Relaxed structures from a DFT study of interstitial H near the interface of SiO2 on Si0.75Ge0.25(001) strained to Si

They can include metastable forms and reference structures, such as a clean host or a free molecule. Learned potentials proposed many of the starting structures, and made any amorphous part.

A periodic cell (Ge20H7O69Si113, charge -1), relaxed in r2SCAN:
209
Lattice="10.8886 0 0 0 10.8886 0 0.5327 0.1803 30.2467" pbc="T T T"
H 1.979 2.478 0.054
O 3.001 8.046 0.11
O 8.351 2.71 0.274
Si 4.457 4.088 0.648
Si 1.741 7.069 0.583
Si 3.976 9.277 0.625
Si 9.133 9.115 0.748
H 0.914 9.39 0.681
Si 1.315 1.375 0.753
Si 7.268 1.567 0.784
Si 7.465 7.377 0.769
Si 9.456 3.79 0.871
Si 0.262 8.416 1.746
Si 2.833 5.359 1.845
Si 8.381 5.557 2.011
Si 5.605 8.192 1.972
Si 2.805 10.88 1.95
Si 5.718 2.761 2.085
Si 8.281 10.831 2.116
Si 10.919 2.604 2.235
Si 4.209 1.371 3.298
Si 1.508 4.06 3.345
Si 4.209 6.749 3.263
Si 9.803 6.897 3.337
Si 7.04 4.159 3.405
Si 1.519 9.526 3.391
Si 6.866 9.527 3.444
Si 9.602 1.252 3.547
Si 2.885 2.731 4.709
Ge 0.125 5.419 4.748
Ge 5.549 5.431 4.747
Si 2.884 8.133 4.687
Si 8.324 8.148 4.709
Si 8.316 2.745 4.802
Ge 0.133 10.788 4.85
Ge 5.501 10.894 4.79
Ge 1.536 6.798 6.145
Ge 1.522 1.374 6.154
Ge 6.926 1.391 6.181
Si 9.682 4.048 6.186
Si 4.2 4.055 6.153
Ge 6.951 6.833 6.15
Si 4.164 9.477 6.155
Si 9.611 9.451 6.197
Si 2.874 5.416 7.547
Si 8.308 5.413 7.52
Si 11.011 8.133 7.537
Si 5.549 8.174 7.542
Si 2.844 10.851 7.536
Si 8.294 10.865 7.548
Si 5.549 2.738 7.557
Si 11.02 2.705 7.565
Si 4.183 1.361 8.875
Si 9.639 1.351 8.92
Si 1.519 4.045 8.902
Si 6.953 4.068 8.901
Si 4.203 6.81 8.915
Si 9.653 6.773 8.884
Si 1.478 9.494 8.895
Si 6.92 9.517 8.902
Si 8.297 8.143 10.225
Si 2.882 2.716 10.278
Si 8.301 2.729 10.294
Ge 5.573 5.42 10.293
Ge 11.004 5.383 10.272
Si 2.848 8.18 10.281
Ge 10.992 10.839 10.3
Ge 5.524 10.891 10.273
Ge 1.529 1.351 11.685
Ge 6.889 1.4 11.704
Si 4.218 4.049 11.696
Si 9.655 4.047 11.708
Ge 1.508 6.775 11.677
Ge 6.974 6.814 11.701
Si 4.163 9.55 11.685
Si 9.592 9.454 11.651
Si 10.928 8.084 13.012
Si 5.553 8.22 13
Si 8.219 10.806 12.99
Si 11.035 2.7 13.053
Si 2.907 5.413 13.068
Si 8.332 5.414 13.101
Si 2.853 10.885 13.139
Si 5.534 2.765 13.164
Si 9.6 1.272 14.255
Si 1.407 9.414 14.315
Si 1.549 4.043 14.411
Si 4.261 6.869 14.371
Si 6.873 9.513 14.433
Si 6.972 4.118 14.506
Si 9.639 6.784 14.506
Si 4.179 1.403 14.562
Si 10.89 10.737 15.589
Si 8.366 2.633 15.706
Si 2.788 8.136 15.694
Ge 11.083 5.395 15.823
Ge 5.765 5.727 15.842
Si 8.265 8.206 15.809
Si 3.024 2.962 15.941
Ge 5.57 10.901 15.911
O 1.071 0.874 16.299
Si 10.069 3.6 16.985
Si 4.202 4.592 17.08
Si 1.805 6.559 17.127
Si 3.936 9.591 17.081
Si 9.411 9.744 17.1
Si 7.29 1.146 17.158
Si 0.811 1.996 17.438
O 2.318 2.612 17.445
Ge 6.927 7.17 17.502
O 3.021 5.592 17.656
O 8.361 10.89 17.662
H 3.01 10.51 17.801
O 5.012 3.969 18.35
H 9.643 3.962 18.35
O 1.099 7.203 18.448
O 9.989 8.96 18.426
O 6.8 2.002 18.462
Si 5.309 8.544 18.598
O 11.215 1.204 18.764
Si 6.313 3.401 19.113
O 7.539 4.471 19.164
O 9.583 6.413 19.201
Si 10.627 7.667 19.177
Si 7.998 6.029 19.383
O 5.878 9.856 19.432
O 4.735 7.518 19.756
Si 10.907 1.238 20.343
O 5.828 3.11 20.611
O 9.31 1.164 20.67
O 11.037 8.139 20.67
O 0.633 2.612 20.903
Si 5.598 10.409 20.933
O 4.619 0.8 21.019
O 7.728 6.347 20.968
O 0.691 10.786 20.971
O 3.226 2.986 21.207
Si 4.535 7.667 21.363
Si 4.681 2.359 21.459
O 7.016 10.867 21.522
O 1.556 4.973 21.642
Si 10.927 9.447 21.616
O 3.012 7.264 21.717
Si 8.565 0.251 21.798
Si 1.756 3.354 21.79
O 4.892 9.202 21.762
O 9.344 9.721 21.862
O 5.499 6.681 22.196
Si 6.999 6.123 22.405
Si 2.3 6.081 22.561
O 6.972 4.558 22.843
O 5.153 2.565 22.995
O 0.793 9.185 23.01
O 8.67 1.002 23.209
O 1.525 2.817 23.292
O 3.442 5.258 23.358
O 7.684 6.972 23.602
O 1.312 6.709 23.664
Si 6.172 3.526 23.818
H 1.979 3.222 24.039
Si 0.65 8.087 24.187
O 9.992 7.794 24.445
Si 8.068 1.234 24.682
O 7.155 2.57 24.66
O 5.34 4.416 24.881
Si 3.904 5.144 24.896
Si 8.575 7.242 24.93
O 7.2 10.816 25.139
O 1.337 8.625 25.525
O 9.346 1.525 25.61
O 2.764 4.197 25.559
O 4.018 6.606 25.559
O 8.756 5.848 25.74
O 7.949 8.383 25.899
O 5.437 8.852 25.958
H 2.81 10.61 26.047
Si 6.886 9.579 26.157
O 0.776 2.676 26.384
Si 4.532 7.688 26.661
Si 2.126 9.468 26.665
Si 10.14 2.262 26.801
Si 2.042 3.558 26.864
O 9.363 3.641 27.165
Si 8.981 5.218 27.22
O 3.239 8.438 27.285
O 3.125 2.624 27.611
O 5.287 4.166 27.633
O 6.953 10.201 27.652
O 1.61 4.779 27.808
O 5.39 6.844 27.753
O 1.08 10.011 27.767
O 5.391 1.44 27.929
O 10.187 6.042 27.946
O 10.207 1.158 27.969
O 7.598 5.382 28.028
Si 4.601 2.817 28.244
Si 6.017 5.457 28.326
Si 6.176 0.252 28.727
Si 0.592 5.539 28.806
Si 11.019 10.879 28.762
O 1.439 6.728 29.488
O 9.959 9.879 29.461
O 5.138 10.205 29.543
H 7.685 7.302 29.59
O 7.227 0.983 29.7
O 1.009 0.771 29.844
O 4.536 3.081 29.834
O 10.928 4.467 29.871
O 5.776 5.366 29.929

A periodic cell (Ge20H7O69Si113, charge -1), relaxed in r2SCAN:
209
Lattice="10.8886 0 0 0 10.8886 0 0.5327 0.1803 30.2467" pbc="T T T"
O 2.827 8.161 0.126
O 8.319 2.704 0.238
Si 8.883 9.169 0.405
Si 1.712 7.052 0.641
Si 3.929 9.285 0.646
Si 1.213 1.166 0.686
Si 4.404 4.08 0.659
Si 7.349 7.338 0.689
Si 7.241 1.565 0.769
Si 9.446 3.766 0.819
H 10.228 8.584 0.8
Si 2.843 5.378 1.869
Si 8.336 5.537 1.933
Si 5.555 8.172 1.962
Si 8.299 10.806 2.034
Si 2.808 10.884 1.969
Si 0.065 2.59 2.145
Si 5.696 2.749 2.079
Si 0.398 8.001 2.285
Si 4.212 1.37 3.32
Si 1.51 4.04 3.319
Si 4.199 6.759 3.293
Si 7.037 4.144 3.392
Si 9.699 6.768 3.4
Si 6.876 9.521 3.383
Si 9.631 1.239 3.474
Si 1.589 9.546 3.473
Si 2.887 2.735 4.712
Ge 5.567 5.435 4.748
Si 2.939 8.146 4.745
Si 8.314 8.172 4.704
Si 8.338 2.721 4.761
Ge 0.121 5.343 4.77
Ge 0.141 10.822 4.848
Ge 5.517 10.866 4.777
Ge 1.53 6.793 6.13
Ge 1.542 1.381 6.175
Ge 6.944 1.382 6.158
Si 9.671 3.995 6.22
Si 4.211 4.06 6.151
Ge 6.978 6.828 6.164
Si 4.218 9.468 6.213
Si 9.629 9.458 6.188
Si 5.566 2.733 7.541
Si 2.881 5.422 7.539
Si 8.323 5.399 7.53
Si 11.014 8.128 7.534
Si 2.872 10.85 7.548
Si 8.308 10.863 7.54
Si 0.148 2.693 7.593
Si 5.6 8.17 7.576
Si 9.655 1.337 8.924
Si 4.205 1.367 8.878
Si 1.539 4.048 8.908
Si 6.965 4.058 8.899
Si 4.218 6.809 8.913
Si 9.663 6.773 8.889
Si 1.498 9.486 8.889
Si 6.965 9.512 8.922
Si 2.905 2.719 10.286
Si 8.318 2.726 10.292
Ge 5.583 5.412 10.295
Ge 11.024 5.388 10.278
Si 8.325 8.14 10.251
Si 2.869 8.18 10.28
Ge 11.008 10.823 10.305
Ge 5.548 10.892 10.275
Ge 1.546 1.35 11.686
Ge 6.911 1.403 11.713
Si 4.233 4.05 11.712
Si 9.671 4.046 11.709
Ge 1.533 6.778 11.687
Ge 6.987 6.811 11.708
Si 9.618 9.447 11.677
Si 4.181 9.551 11.688
Si 10.958 8.086 13.026
Si 5.569 8.221 13.004
Si 8.24 10.808 12.996
Si 11.054 2.704 13.052
Si 2.926 5.417 13.079
Si 8.349 5.413 13.103
Si 2.874 10.889 13.14
Si 5.554 2.768 13.171
Si 9.619 1.279 14.257
Si 1.436 9.419 14.327
Si 1.566 4.045 14.418
Si 4.277 6.878 14.381
Si 6.89 9.517 14.435
Si 6.992 4.122 14.512
Si 9.658 6.787 14.506
Si 4.196 1.412 14.565
Si 10.91 10.744 15.59
Si 8.39 2.641 15.711
Si 2.817 8.15 15.716
Ge 11.104 5.405 15.829
Si 8.285 8.214 15.809
Ge 5.782 5.734 15.851
Ge 5.593 10.914 15.911
Si 3.039 2.966 15.953
O 1.085 0.881 16.309
Si 10.088 3.615 16.991
Si 4.22 4.597 17.091
Si 1.827 6.567 17.138
Si 3.963 9.617 17.097
Si 9.43 9.753 17.099
Si 7.313 1.158 17.162
Si 0.822 2.007 17.443
O 2.333 2.615 17.459
Ge 6.943 7.188 17.506
O 3.04 5.597 17.67
O 8.38 10.898 17.668
H 3.035 10.539 17.811
O 5.03 3.974 18.365
H 9.662 3.971 18.358
O 10.011 8.971 18.426
O 6.827 2.014 18.47
O 1.121 7.21 18.462
Si 5.346 8.582 18.612
O 11.206 1.216 18.766
Si 6.34 3.415 19.117
O 7.561 4.49 19.167
O 9.602 6.426 19.208
Si 10.646 7.68 19.179
Si 8.015 6.049 19.381
O 5.934 9.879 19.464
O 4.755 7.559 19.766
Si 10.928 1.264 20.35
O 5.871 3.128 20.624
O 9.341 1.213 20.727
O 11.046 8.159 20.675
O 0.684 2.635 20.882
O 4.652 0.824 21.038
O 7.743 6.373 20.967
Si 5.641 10.439 20.959
O 0.711 10.807 20.973
O 3.271 3.019 21.223
Si 4.556 7.704 21.369
Si 4.723 2.384 21.472
O 1.587 5.005 21.618
Si 10.943 9.47 21.615
O 7.045 10.919 21.574
O 3.027 7.315 21.723
Si 8.598 0.289 21.846
Si 1.792 3.387 21.776
O 4.932 9.23 21.786
O 9.365 9.751 21.878
O 5.509 6.7 22.195
Si 7.013 6.158 22.402
Si 2.317 6.115 22.543
O 7.003 4.598 22.86
O 5.198 2.591 23.01
O 0.809 9.205 23.011
O 8.725 1.011 23.278
O 1.538 2.858 23.279
O 3.467 5.293 23.333
O 7.683 7.026 23.596
O 1.316 6.723 23.65
Si 6.206 3.564 23.832
H 1.978 3.272 24.029
Si 0.654 8.1 24.176
O 9.995 7.82 24.449
Si 8.075 1.258 24.729
O 7.202 2.621 24.681
O 5.356 4.455 24.885
Si 3.925 5.192 24.87
Si 8.566 7.295 24.926
O 7.157 10.861 25.144
O 2.768 4.277 25.54
O 4.023 6.656 25.529
O 1.337 8.631 25.52
O 9.31 1.487 25.746
O 8.73 5.903 25.744
O 7.942 8.442 25.892
O 5.419 8.871 25.968
H 2.775 10.64 26.071
Si 6.856 9.618 26.157
O 0.724 2.841 26.279
Si 4.508 7.71 26.663
Si 2.1 9.481 26.666
Si 10.155 2.348 26.817
Si 1.998 3.673 26.823
O 9.324 3.693 27.169
Si 8.932 5.266 27.221
O 3.214 8.458 27.292
O 3.024 2.687 27.582
O 6.886 10.252 27.647
O 5.221 4.158 27.651
O 1.581 4.906 27.772
O 5.326 6.843 27.769
O 1.031 10.01 27.76
O 5.252 1.448 27.977
O 7.532 5.389 28
O 10.117 6.097 27.98
O 10.442 1.363 28.064
Si 4.481 2.84 28.268
Si 5.959 5.45 28.327
Si 6.094 0.272 28.732
Si 10.924 10.852 28.728
Si 0.536 5.582 28.81
O 9.624 9.953 29.111
H 7.516 7.21 29.537
O 1.314 6.762 29.592
O 5.097 10.187 29.554
O 7.154 1.016 29.684
O 10.903 4.427 29.801
H 2.317 2.177 29.87
O 4.346 3.124 29.855
O 5.743 5.334 29.93
O 0.773 0.27 30.134

A periodic cell (Ge20H7O69Si113, charge -1), relaxed in r2SCAN:
209
Lattice="10.8886 0 0 0 10.8886 0 0.5327 0.1803 30.2467" pbc="T T T"
O 8.253 2.667 0.392
Si 4.389 4.085 0.641
Si 1.518 6.964 0.594
Si 1.336 1.296 0.745
Si 7.119 1.471 0.756
Si 7.457 7.383 0.786
Si 9.149 9.102 0.774
Si 9.403 3.712 0.861
Si 4.92 10.288 0.946
Si 2.774 5.368 1.855
Si 5.601 8.262 1.947
Si 2.912 0.069 1.981
Si 8.343 5.526 1.976
Si 0.1 8.201 1.996
Si 5.661 2.756 2.073
Si 8.24 10.828 2.094
Si 0.054 2.589 2.2
Si 4.198 6.797 3.203
Si 1.52 9.567 3.309
Si 4.182 1.461 3.387
Si 1.5 4.046 3.362
Si 6.992 4.157 3.387
Si 9.702 6.811 3.407
Si 9.595 1.251 3.505
Si 6.903 9.498 3.466
Si 2.885 8.173 4.639
Ge 5.526 5.467 4.717
Si 2.877 2.788 4.793
Si 8.31 2.753 4.768
Ge 0.144 5.409 4.776
Si 8.333 8.18 4.783
Ge 0.141 10.814 4.816
Ge 5.521 10.912 4.771
Ge 1.552 6.84 6.129
Si 4.168 9.504 6.133
Ge 1.509 1.383 6.168
Ge 6.934 1.407 6.174
Si 4.212 4.117 6.187
Si 9.659 4.05 6.181
Ge 6.938 6.827 6.16
Si 9.653 9.487 6.22
Si 8.302 5.418 7.528
Si 5.548 8.199 7.533
Si 2.853 10.866 7.535
Si 11.011 2.721 7.567
Si 5.561 2.76 7.556
Si 2.881 5.468 7.561
Si 0.144 8.154 7.55
Si 8.306 10.893 7.551
Si 4.192 1.381 8.87
Si 9.64 1.372 8.933
Si 1.521 4.07 8.893
Si 6.959 4.076 8.915
Si 4.213 6.846 8.929
Si 9.658 6.788 8.88
Si 1.499 9.512 8.907
Si 6.927 9.537 8.894
Si 8.303 8.161 10.221
Si 2.889 2.738 10.272
Si 8.306 2.743 10.311
Ge 5.579 5.438 10.297
Ge 11.007 5.399 10.273
Si 2.863 8.206 10.3
Ge 5.532 10.909 10.269
Ge 11.003 10.857 10.303
Ge 1.541 1.371 11.686
Ge 6.895 1.41 11.712
Si 4.225 4.066 11.699
Si 9.665 4.063 11.715
Ge 1.518 6.787 11.679
Ge 6.986 6.83 11.702
Si 9.602 9.468 11.651
Si 4.179 9.573 11.698
Si 10.94 8.096 13.014
Si 5.566 8.234 13.005
Si 8.231 10.819 12.993
Si 11.047 2.716 13.058
Si 2.915 5.427 13.074
Si 8.342 5.43 13.105
Si 2.865 10.906 13.144
Si 5.543 2.78 13.168
Si 9.613 1.285 14.259
Si 1.422 9.426 14.317
Si 1.561 4.054 14.418
Si 4.271 6.883 14.375
Si 6.889 9.523 14.436
Si 6.984 4.131 14.511
Si 9.654 6.794 14.51
Si 4.191 1.419 14.567
Si 10.904 10.747 15.59
Si 8.381 2.646 15.713
Si 2.805 8.154 15.704
Ge 11.096 5.404 15.833
Ge 5.773 5.737 15.845
Si 8.279 8.217 15.812
Si 3.037 2.974 15.948
Ge 5.585 10.913 15.909
O 1.089 0.879 16.3
Si 10.089 3.602 16.996
Si 4.213 4.603 17.087
Si 1.819 6.572 17.132
Si 3.958 9.609 17.093
Si 9.426 9.754 17.102
Si 7.303 1.153 17.157
Si 0.831 1.994 17.446
O 2.335 2.618 17.452
Ge 6.937 7.179 17.499
O 3.034 5.605 17.664
O 8.377 10.901 17.663
H 3.034 10.53 17.811
O 5.017 3.974 18.359
H 9.671 3.961 18.365
O 10.001 8.969 18.43
O 6.799 1.998 18.462
O 1.113 7.216 18.455
Si 5.336 8.561 18.608
O 0.363 1.189 18.772
Si 6.323 3.402 19.108
O 7.555 4.466 19.133
O 9.594 6.414 19.186
Si 10.634 7.671 19.176
Si 8.01 6.023 19.361
O 5.931 9.855 19.455
O 4.743 7.539 19.761
Si 10.936 1.23 20.35
O 5.856 3.118 20.615
O 9.336 1.171 20.666
O 11.03 8.133 20.677
O 0.671 2.602 20.903
O 7.735 6.32 20.947
Si 5.633 10.42 20.948
O 4.64 0.801 21.011
O 0.699 10.773 20.997
O 3.262 2.987 21.223
Si 4.557 7.679 21.369
Si 4.716 2.357 21.463
O 1.595 4.971 21.642
Si 10.914 9.436 21.628
O 7.033 10.919 21.556
O 3.035 7.276 21.735
Si 8.592 0.276 21.807
Si 1.788 3.351 21.793
O 4.929 9.209 21.777
O 9.333 9.725 21.858
O 5.517 6.68 22.188
Si 7.014 6.114 22.389
Si 2.334 6.076 22.566
O 6.98 4.562 22.866
O 5.198 2.541 22.999
O 0.741 9.155 23.039
O 8.757 1.034 23.214
O 1.546 2.817 23.294
O 3.476 5.26 23.369
O 7.728 6.986 23.548
O 1.334 6.689 23.667
Si 6.199 3.511 23.835
H 1.979 3.238 24.045
Si 0.652 8.046 24.209
O 10.024 7.696 24.549
Si 8.088 1.203 24.671
O 7.21 2.565 24.664
O 5.337 4.37 24.902
Si 3.91 5.121 24.915
Si 8.553 7.2 24.926
O 7.172 10.772 24.978
O 1.381 8.606 25.519
O 2.731 4.202 25.552
O 4.026 6.583 25.588
O 9.306 1.365 25.719
O 8.612 5.78 25.711
O 7.915 8.366 25.854
O 5.407 8.86 25.905
Si 6.866 9.586 26.056
H 2.817 10.614 26.058
O 0.706 2.698 26.354
Si 4.545 7.695 26.651
Si 2.133 9.466 26.661
Si 10.113 2.202 26.844
Si 1.982 3.564 26.845
O 9.253 3.55 27.134
Si 8.86 5.124 27.179
O 3.252 8.443 27.316
O 6.962 10.301 27.498
O 3.05 2.613 27.592
O 5.105 4.275 27.624
O 5.405 1.569 27.793
O 1.552 4.786 27.797
O 5.409 6.911 27.773
O 1.091 9.972 27.78
O 10.073 5.952 27.874
O 7.504 5.293 28.024
O 10.344 1.182 28.08
Si 4.529 2.862 28.208
Si 5.941 5.482 28.341
Si 6.253 0.404 28.572
Si 11.318 5.424 28.774
Si 11.037 10.797 28.822
H 3.186 8.33 29.261
O 7.376 1.169 29.437
O 9.952 9.768 29.444
O 5.273 10.405 29.504
O 1.106 6.622 29.591
H 7.718 7.3 29.596
O 10.778 4.273 29.75
O 4.473 3.084 29.809
O 5.708 5.379 29.94
O 1.021 0.405 30.073
H 2.37 2.485 30.052
O 3.216 8.095 30.199

A periodic cell (Ge20H7O69Si113, charge -1), relaxed in r2SCAN:
209
Lattice="10.8886 0 0 0 10.8886 0 0.5327 0.1803 30.2467" pbc="T T T"
O 3.101 8.287 0.039
O 8.386 2.737 0.372
Si 4.101 9.44 0.636
Si 1.316 1.303 0.728
Si 4.391 4.133 0.66
Si 7.295 1.601 0.768
Si 9.549 3.863 0.805
Si 7.488 7.381 0.771
Si 9.178 9.092 0.771
Si 0.72 6.162 0.972
Si 2.79 5.42 1.863
Si 2.862 0.053 1.981
Si 8.382 5.539 1.964
Si 0.1 8.161 1.991
Si 5.644 8.235 1.975
Si 5.691 2.779 2.053
Si 8.31 10.85 2.092
Si 0.112 2.676 2.168
Si 4.212 6.79 3.227
Si 4.225 1.428 3.349
Si 1.498 9.532 3.314
Si 1.573 4.058 3.369
Si 7.015 4.179 3.379
Si 9.658 6.86 3.429
Si 9.653 1.314 3.474
Si 6.897 9.566 3.451
Si 2.895 8.176 4.648
Ge 0.151 5.426 4.737
Ge 5.538 5.464 4.729
Ge 5.524 0.039 4.795
Si 2.899 2.751 4.778
Si 8.333 2.773 4.755
Si 8.285 8.199 4.793
Ge 0.143 10.825 4.801
Ge 1.548 6.839 6.123
Si 4.169 9.507 6.141
Ge 1.522 1.374 6.168
Ge 6.958 1.43 6.168
Si 4.221 4.1 6.176
Si 9.681 4.073 6.168
Ge 6.926 6.835 6.181
Si 9.639 9.507 6.202
Si 8.32 5.432 7.525
Si 2.881 5.461 7.547
Si 0.14 8.167 7.532
Si 5.54 8.201 7.548
Si 2.857 10.868 7.543
Si 8.314 10.909 7.55
Si 0.135 2.733 7.556
Si 5.58 2.774 7.554
Si 4.204 1.392 8.865
Si 9.651 1.389 8.927
Si 1.526 4.076 8.892
Si 6.975 4.092 8.913
Si 4.205 6.842 8.928
Si 9.668 6.802 8.876
Si 1.497 9.514 8.903
Si 6.932 9.547 8.892
Si 8.31 8.172 10.217
Si 2.898 2.748 10.268
Si 8.319 2.759 10.309
Ge 5.586 5.448 10.293
Ge 11.016 5.412 10.268
Si 2.858 8.205 10.298
Ge 5.54 10.921 10.269
Ge 11.009 10.869 10.298
Si 9.608 9.48 11.647
Ge 1.549 1.381 11.68
Ge 6.904 1.424 11.708
Si 4.233 4.076 11.696
Si 9.675 4.078 11.715
Ge 1.52 6.793 11.685
Ge 6.992 6.841 11.698
Si 4.182 9.579 11.689
Si 10.942 8.108 13.014
Si 5.572 8.245 13.001
Si 8.239 10.832 12.99
Si 11.058 2.728 13.054
Si 2.923 5.435 13.075
Si 8.349 5.443 13.104
Si 2.872 10.915 13.139
Si 5.55 2.791 13.166
Si 9.623 1.296 14.255
Si 1.428 9.438 14.313
Si 1.57 4.063 14.421
Si 4.279 6.893 14.371
Si 6.895 9.536 14.431
Si 6.992 4.142 14.509
Si 9.657 6.806 14.512
Si 4.198 1.431 14.564
Si 10.91 10.758 15.59
Si 8.391 2.658 15.708
Si 2.811 8.163 15.696
Ge 11.101 5.414 15.832
Ge 5.779 5.747 15.844
Si 8.283 8.23 15.812
Ge 5.593 10.927 15.904
Si 3.041 2.98 15.952
O 1.093 0.887 16.308
Si 10.096 3.612 16.999
Si 4.219 4.613 17.087
Si 1.826 6.584 17.128
Si 3.961 9.624 17.08
Si 9.432 9.766 17.102
Si 7.312 1.168 17.152
Si 0.835 2.001 17.455
O 2.34 2.624 17.457
Ge 6.938 7.196 17.497
O 3.04 5.616 17.661
O 8.383 10.915 17.663
H 3.036 10.545 17.799
O 5.026 3.992 18.362
H 9.671 3.972 18.364
O 1.124 7.232 18.449
O 10.011 8.986 18.431
O 6.812 2.019 18.455
Si 5.331 8.578 18.601
O 0.364 1.195 18.781
Si 6.336 3.421 19.106
O 7.563 4.489 19.136
O 9.604 6.431 19.178
Si 10.646 7.686 19.174
Si 8.019 6.047 19.357
O 5.919 9.873 19.449
O 4.725 7.558 19.748
Si 10.946 1.235 20.362
O 5.877 3.13 20.613
O 9.348 1.18 20.692
O 11.047 8.14 20.676
O 0.689 2.608 20.904
O 7.747 6.36 20.94
Si 5.633 10.43 20.947
O 4.652 0.82 21.028
O 0.709 10.778 21.009
O 3.282 3.011 21.221
Si 4.547 7.691 21.357
Si 4.735 2.379 21.468
O 7.04 10.911 21.548
Si 10.926 9.437 21.635
O 1.6 4.978 21.651
O 3.026 7.292 21.732
Si 8.596 0.267 21.815
Si 1.805 3.359 21.793
O 4.925 9.218 21.772
O 9.341 9.718 21.853
O 5.512 6.683 22.16
Si 7.018 6.15 22.377
Si 2.337 6.09 22.57
O 7.016 4.596 22.856
O 5.223 2.579 23.001
O 0.741 9.154 23.052
O 8.741 0.996 23.238
O 1.572 2.814 23.291
O 3.497 5.288 23.362
O 7.697 7.052 23.537
O 1.339 6.693 23.679
Si 6.236 3.546 23.828
H 2.037 3.216 24.035
Si 0.644 8.044 24.223
O 10.012 7.691 24.545
Si 8.087 1.212 24.694
O 7.24 2.593 24.658
O 5.383 4.418 24.892
Si 3.936 5.126 24.903
Si 8.527 7.232 24.917
O 7.144 10.817 25.063
O 2.79 4.139 25.5
O 1.359 8.597 25.545
O 4.015 6.576 25.611
O 9.324 1.363 25.719
O 8.541 5.794 25.672
O 7.922 8.403 25.867
O 5.407 8.865 25.948
Si 6.858 9.604 26.116
H 2.824 10.588 26.056
O 0.741 2.666 26.349
Si 4.542 7.687 26.673
Si 2.13 9.456 26.677
Si 10.133 2.212 26.835
Si 2.021 3.546 26.803
O 9.272 3.571 27.069
Si 8.874 5.146 27.127
O 3.25 8.437 27.34
O 3.087 2.62 27.587
O 5.169 4.258 27.638
O 6.944 10.283 27.586
O 1.591 4.82 27.675
O 10.117 6.001 27.729
O 5.426 6.904 27.781
O 1.106 10.002 27.795
O 5.428 1.566 27.912
O 7.553 5.311 28.035
O 10.33 1.195 28.083
Si 4.544 2.88 28.247
Si 5.985 5.483 28.349
Si 11.348 5.452 28.645
Si 6.259 0.389 28.676
Si 11.018 10.803 28.823
H 3.357 8.5 29.36
O 9.935 9.761 29.43
O 10.732 4.264 29.546
O 1.167 6.589 29.531
O 7.369 1.101 29.589
H 7.705 7.34 29.584
O 5.257 10.41 29.584
O 4.431 3.144 29.835
O 5.752 5.39 29.949
H 2.391 2.408 29.979
O 0.956 0.404 30.11
